Relaxed structures: SrFe2NAs

In SrFe2NAs, one As atom in 6 was replaced by P or Ni. All runs used one cell of 30 atoms, in which the atoms and the lattice relaxed.

SrFe2NAs (Cmcm), relaxed in r2SCAN:
{"group": "Cmcm", "cell": {"a": 3.9, "b": 10.614, "c": 6.822}, "sites": [["As", "4c", 0, 0.2714, 0.75], ["Fe", "8f", 0, 0.1589, 0.057], ["N", "4a", 0, 0, 0], ["Sr", "4c", 0, 0.4501, 0.25]]}

P substituting for As in SrFe2NAs (Cmcm), 1 in 6, spin-polarized, relaxed in r2SCAN:
30
Lattice="3.8808 0 -7.1508 -5.823 -5.5803 -0.0011 -5.823 5.5803 -0.0011" pbc="T T T"
N -3.899 0.009 -7.15
N 0.001 -0.009 -7.134
Fe -1.861 -3.722 -6.697
Fe -0.009 1.844 -6.715
Fe -3.957 1.868 -6.7
As -3.868 -2.939 -5.376
Sr -5.824 -0.427 -5.365
Sr -1.946 -0.437 -5.363
Sr 1.944 -0.437 -5.364
P -5.824 2.641 -5.365
As -1.957 2.641 -5.353
Fe -1.868 -3.712 -4.029
Fe 0.007 1.844 -4.012
Fe -3.963 1.858 -4.032
N -7.749 0.009 -3.579
N -3.896 0.002 -3.574
N -0.003 -0.009 -3.593
Fe -3.879 -1.848 -3.156
Fe -5.83 3.689 -3.232
Fe -7.763 -1.834 -3.139
As -5.809 -2.643 -1.784
As -1.941 -2.633 -1.788
Sr -9.706 0.431 -1.81
Sr -5.823 0.431 -1.769
Sr -1.941 0.437 -1.788
As -3.897 2.937 -1.794
Fe -7.766 -1.834 -0.44
Fe -5.827 3.733 -0.422
Fe -3.875 -1.892 -0.345
N -11.633 0.002 -0.004

P substituting for As in SrFe2NAs (Cmcm), 1 in 6, spin-polarized, relaxed in PBEsol (doubtful):
30
Lattice="3.8698 0 -6.7739 -5.805 -5.2862 -0.0001 -5.805 5.2862 -0.0001" pbc="T T T"
N -3.887 0.014 -6.768
N 0.003 -0.018 -6.758
Fe -1.861 -3.584 -6.36
Fe -3.928 1.711 -6.359
Fe -0.012 1.684 -6.375
As -3.852 -2.864 -5.083
Sr -5.805 -0.504 -5.081
Sr -1.942 -0.517 -5.08
Sr 1.942 -0.517 -5.081
P -5.805 2.434 -5.081
As -1.953 2.422 -5.078
Fe -1.878 -3.575 -3.802
Fe -3.944 1.702 -3.801
Fe 0.012 1.684 -3.786
N -7.724 0.014 -3.393
N -3.89 0.017 -3.387
N -0.003 -0.018 -3.403
Fe -5.81 3.557 -3.059
Fe -7.735 -1.691 -2.972
Fe -3.869 -1.683 -2.99
As -5.773 -2.44 -1.686
As -1.935 -2.418 -1.694
Sr -9.664 0.51 -1.719
Sr -5.816 0.51 -1.668
Sr -1.935 0.524 -1.694
As -3.902 2.846 -1.701
Fe -7.745 -1.691 -0.415
Fe -5.806 3.604 -0.397
Fe -3.865 -1.729 -0.329
N -11.59 0.017 -0.001

Ni substituting for As in SrFe2NAs (Cmcm), 1 in 6, spin-polarized, relaxed in r2SCAN:
30
Lattice="3.8547 0 -7.2636 -5.7856 -5.5814 -0.002 -5.7856 5.5814 -0.002" pbc="T T T"
N -0.011 -0.021 -7.232
Fe -1.877 -3.69 -6.844
Fe -0.003 1.835 -6.823
Fe -3.921 1.88 -6.822
As -3.842 -2.942 -5.461
Sr -5.787 -0.444 -5.451
Sr 1.931 -0.434 -5.456
Ni -5.787 2.518 -5.451
Sr -1.935 -0.434 -5.442
As -1.948 2.639 -5.439
Fe -1.868 -3.702 -4.078
Fe -0.001 1.835 -4.074
Fe -3.912 1.891 -4.055
N 0.007 -0.021 -3.665
N -7.718 0.004 -3.636
N -3.863 0.01 -3.624
Fe -5.768 3.693 -3.278
Fe -7.723 -1.84 -3.223
Fe -3.864 -1.842 -3.235
As -5.788 -2.627 -1.855
As -1.929 -2.611 -1.817
Sr -9.643 0.443 -1.828
Sr -5.787 0.443 -1.81
Sr -1.929 0.44 -1.817
As -3.856 2.954 -1.781
Fe -3.876 -1.888 -0.358
Fe -7.707 -1.84 -0.414
Fe -5.78 3.74 -0.401
N -5.781 -5.572 -0.012
N -7.711 0.004 -0.002

Ni substituting for As in SrFe2NAs (Cmcm), 1 in 6, spin-polarized, relaxed in PBEsol (doubtful):
30
Lattice="3.8913 0 -6.8419 -5.8373 -5.3028 -0.0002 -5.8373 5.3028 -0.0002" pbc="T T T"
N -3.896 0.018 -6.832
N -0.006 -0.038 -6.823
Fe -1.952 -3.583 -6.451
Fe -3.88 1.717 -6.436
Fe 0.003 1.69 -6.404
As -3.878 -2.836 -5.14
Sr -5.838 -0.462 -5.132
Sr -1.916 -0.522 -5.127
Sr 1.915 -0.522 -5.136
Ni -5.838 2.374 -5.132
As -1.96 2.467 -5.123
Fe -0.003 1.69 -3.859
Fe -1.958 -3.586 -3.827
Fe -3.886 1.72 -3.812
N -7.779 0.018 -3.431
N -3.894 0.009 -3.42
N 0.006 -0.038 -3.44
Fe -7.803 -1.685 -3.025
Fe -3.878 -1.697 -3.031
Fe -5.821 3.55 -3.022
As -5.847 -2.433 -1.751
As -1.946 -2.433 -1.711
Sr -9.735 0.514 -1.707
Sr -5.831 0.514 -1.715
Sr -1.946 0.509 -1.711
As -3.882 2.87 -1.67
Fe -3.908 -1.753 -0.4
Fe -7.764 -1.685 -0.397
Fe -5.851 3.606 -0.39
N -5.835 -5.293 -0.001
